Relaxed structures from a DFT study of cyclo[CH(SiH3)CHCHCHCH] adsorbed on Ni-terminated δ-Ni2Si(100) (axes b < a < c)

They can include metastable forms and reference structures, such as a clean host or a free molecule. Learned potentials proposed many of the starting structures, and made any amorphous part.

A slab (C5H8Ni48Si25), relaxed in rev-vdW-DF2 with the first 32 atoms held:
86
Lattice="10.2355 0 0 -0.551 10.2207 0 0 0 25" pbc="T T F"
Ni 0.311 1.679 6
Ni 7.85 4.234 6
Ni 5.154 6.789 6
Ni 2.457 9.344 6
Ni 4.737 0.949 6.646
Ni 2.041 3.504 6.646
Ni 9.58 6.059 6.646
Ni 6.883 8.614 6.646
Si 9.008 0.055 6.872
Si 6.311 2.61 6.872
Si 3.615 5.165 6.872
Si 0.918 7.72 6.872
Si 2.542 1.332 7.232
Si -0.155 3.887 7.232
Si 7.384 6.443 7.232
Si 4.687 8.998 7.232
Ni 8.507 2.226 7.459
Ni 5.81 4.782 7.459
Ni 3.114 7.337 7.459
Ni 0.417 9.892 7.459
Ni 6.777 0.401 8.104
Ni 4.081 2.956 8.104
Ni 1.384 5.511 8.104
Ni 8.923 8.067 8.104
Ni 0.762 2.154 8.508
Ni 8.3 4.709 8.508
Ni 5.604 7.264 8.508
Ni 2.907 9.819 8.508
Ni 9.268 0.329 9.154
Ni 6.571 2.884 9.154
Ni 3.874 5.439 9.154
Ni 1.178 7.994 9.154
Si 2.311 3.771 9.324
Si 9.837 6.331 9.298
Si 7.137 8.894 9.331
Si 4.993 1.222 9.357
Si 3.351 7.6 9.746
Si 0.665 10.146 9.719
Si 8.749 2.474 9.789
Si 6.043 5.033 9.793
Ni 2.774 1.572 9.942
Ni 0.097 4.146 9.909
Ni 7.629 6.706 9.922
Ni 4.918 9.246 9.935
Ni 7.165 0.871 10.511
Ni 4.519 3.378 10.525
Ni 1.886 5.986 10.608
Ni 9.378 8.593 10.64
Ni 7.9 4.291 11.045
Ni 0.348 1.583 11.092
Ni 5.091 6.824 11.072
Ni 2.389 9.31 11.068
Ni 1.993 3.462 11.538
Ni 9.567 6.047 11.517
Ni 4.677 0.883 11.59
Ni 6.868 8.55 11.555
Si 0.863 7.665 12.009
Si 8.952 -0.001 12.067
Ni 8.453 2.206 12.201
Si -0.182 3.847 12.222
Ni 5.789 4.738 12.213
Si 3.551 5.088 12.16
Si 2.502 1.292 12.261
Si 6.211 2.511 12.291
Si 7.375 6.411 12.254
Si 4.67 8.953 12.256
Ni 3.08 7.325 12.585
Ni 0.427 9.845 12.695
Ni 6.756 0.334 12.843
Ni 4.013 2.92 12.869
Ni 1.341 5.448 12.956
Ni 8.907 7.988 13.021
H 3.368 7.87 14.016
H 1.07 5.374 14.492
Si 2.073 6.798 14.593
C -0.382 10.062 14.647
H 10.155 0.901 14.708
C 8.866 8.983 14.836
C 0.912 9.516 14.757
C 9.559 7.772 15.027
H 1.808 10.106 14.955
H 7.814 9.163 15.059
C 0.799 8.078 15.222
H 9.107 6.864 15.424
H 2.886 6.327 15.758
H 0.972 8.101 16.324

A slab (C5H8Ni48Si25), relaxed in rev-vdW-DF2 with the first 32 atoms held:
86
Lattice="10.2355 0 0 -0.551 10.2207 0 0 0 25" pbc="T T F"
Ni 0.311 1.679 6
Ni 7.85 4.234 6
Ni 5.154 6.789 6
Ni 2.457 9.344 6
Ni 4.737 0.949 6.646
Ni 2.041 3.504 6.646
Ni 9.58 6.059 6.646
Ni 6.883 8.614 6.646
Si 9.008 0.055 6.872
Si 6.311 2.61 6.872
Si 3.615 5.165 6.872
Si 0.918 7.72 6.872
Si 2.542 1.332 7.232
Si -0.155 3.887 7.232
Si 7.384 6.443 7.232
Si 4.687 8.998 7.232
Ni 8.507 2.226 7.459
Ni 5.81 4.782 7.459
Ni 3.114 7.337 7.459
Ni 0.417 9.892 7.459
Ni 6.777 0.401 8.104
Ni 4.081 2.956 8.104
Ni 1.384 5.511 8.104
Ni 8.923 8.067 8.104
Ni 0.762 2.154 8.508
Ni 8.3 4.709 8.508
Ni 5.604 7.264 8.508
Ni 2.907 9.819 8.508
Ni 9.268 0.329 9.154
Ni 6.571 2.884 9.154
Ni 3.874 5.439 9.154
Ni 1.178 7.994 9.154
Si 2.292 3.769 9.212
Si 5.017 1.222 9.354
Si 9.837 6.353 9.354
Si 7.147 8.893 9.375
Si 6.051 5.039 9.731
Si 3.358 7.592 9.73
Si 8.722 2.478 9.807
Si 0.657 10.12 9.807
Ni 2.8 1.58 9.874
Ni 0.079 4.159 9.874
Ni 7.619 6.691 9.938
Ni 4.923 9.246 9.938
Ni 7.199 0.822 10.532
Ni 9.321 8.511 10.531
Ni 4.625 3.412 10.661
Ni 1.811 6.079 10.661
Ni 5.157 6.793 11
Ni 0.3 1.667 11.078
Ni 7.751 4.275 11.098
Ni 2.503 9.245 11.099
Ni 1.975 3.435 11.38
Ni 4.672 0.958 11.585
Ni 9.593 5.995 11.585
Ni 6.843 8.572 11.609
Si 3.505 5.049 11.882
Si 2.476 1.262 12.157
Ni 8.421 2.183 12.233
Si 10.014 3.818 12.157
Si 7.406 6.408 12.246
Si 4.652 9.017 12.246
Ni 0.378 9.804 12.233
Si 6.176 2.586 12.334
Si 0.902 7.584 12.334
Si 8.374 10.188 12.321
Ni 5.697 4.871 12.566
Ni 3.21 7.227 12.568
Ni 6.707 0.39 12.895
Ni 8.916 7.996 12.895
Ni 3.835 2.982 13.018
Ni 1.424 5.269 13.018
H 6.005 5.024 14.049
Si 4.594 6.197 14.137
H 3.348 7.544 14.051
C 2.541 2.957 14.748
C 1.466 3.979 14.748
H 2.327 1.905 14.933
H 0.426 3.71 14.933
H 5.473 7.122 14.931
C 3.765 3.592 15.015
C 2.037 5.233 15.014
C 3.526 5.07 15.259
H 4.645 3.087 15.415
H 1.487 6.087 15.415
H 3.758 5.316 16.316

A slab (C5H8Ni48Si25), relaxed in rev-vdW-DF2 with the first 32 atoms held:
86
Lattice="10.2355 0 0 -0.551 10.2207 0 0 0 25" pbc="T T F"
Ni 0.311 1.679 6
Ni 7.85 4.234 6
Ni 5.154 6.789 6
Ni 2.457 9.344 6
Ni 4.737 0.949 6.646
Ni 2.041 3.504 6.646
Ni 9.58 6.059 6.646
Ni 6.883 8.614 6.646
Si 9.008 0.055 6.872
Si 6.311 2.61 6.872
Si 3.615 5.165 6.872
Si 0.918 7.72 6.872
Si 2.542 1.332 7.232
Si -0.155 3.887 7.232
Si 7.384 6.443 7.232
Si 4.687 8.998 7.232
Ni 8.507 2.226 7.459
Ni 5.81 4.782 7.459
Ni 3.114 7.337 7.459
Ni 0.417 9.892 7.459
Ni 6.777 0.401 8.104
Ni 4.081 2.956 8.104
Ni 1.384 5.511 8.104
Ni 8.923 8.067 8.104
Ni 0.762 2.154 8.508
Ni 8.3 4.709 8.508
Ni 5.604 7.264 8.508
Ni 2.907 9.819 8.508
Ni 9.268 0.329 9.154
Ni 6.571 2.884 9.154
Ni 3.874 5.439 9.154
Ni 1.178 7.994 9.154
Si 2.305 3.769 9.349
Si 9.839 6.325 9.297
Si 7.136 8.896 9.313
Si 4.994 1.225 9.358
Si 0.665 10.156 9.705
Si 8.744 2.456 9.803
Si 6.049 5.029 9.785
Si 3.336 7.579 9.793
Ni 0.075 4.118 9.923
Ni 7.636 6.713 9.904
Ni 4.913 9.245 9.928
Ni 2.779 1.584 9.953
Ni 7.171 0.864 10.532
Ni 4.515 3.396 10.527
Ni 1.81 5.906 10.566
Ni 9.389 8.605 10.615
Ni 5.198 6.832 11.044
Ni 0.361 1.559 11.113
Ni 7.885 4.275 11.053
Ni 2.386 9.386 11.053
Ni 9.559 6.04 11.513
Ni 6.879 8.603 11.53
Ni 4.699 0.897 11.591
Ni 1.966 3.473 11.583
Si 0.854 7.673 12.02
Ni 8.486 2.208 12.218
Ni 5.775 4.751 12.23
Si 3.531 5.082 12.15
Si 7.36 6.419 12.214
Ni 3.099 7.322 12.204
Si 8.43 10.213 12.195
Si 2.503 1.3 12.287
Si 6.239 2.528 12.287
Si -0.177 3.903 12.261
Si 4.685 8.973 12.259
Ni 0.446 9.836 12.728
Ni 6.768 0.351 12.879
Ni 4.028 2.917 12.856
Ni 8.875 8.01 12.944
Ni 1.348 5.582 13.014
H 0.972 9.962 14.21
H 8.609 7.745 14.433
Si -0.176 8.749 14.688
H 2.895 6.831 14.777
C 1.855 6.516 14.881
H 2.113 4.305 15.006
C 1.452 5.172 15.063
C 0.87 7.409 15.604
C 0.202 5.168 15.813
H 9.441 9.55 15.791
H 9.867 4.27 16.048
C -0.117 6.435 16.175
H 1.406 7.978 16.388
H 9.234 6.734 16.739
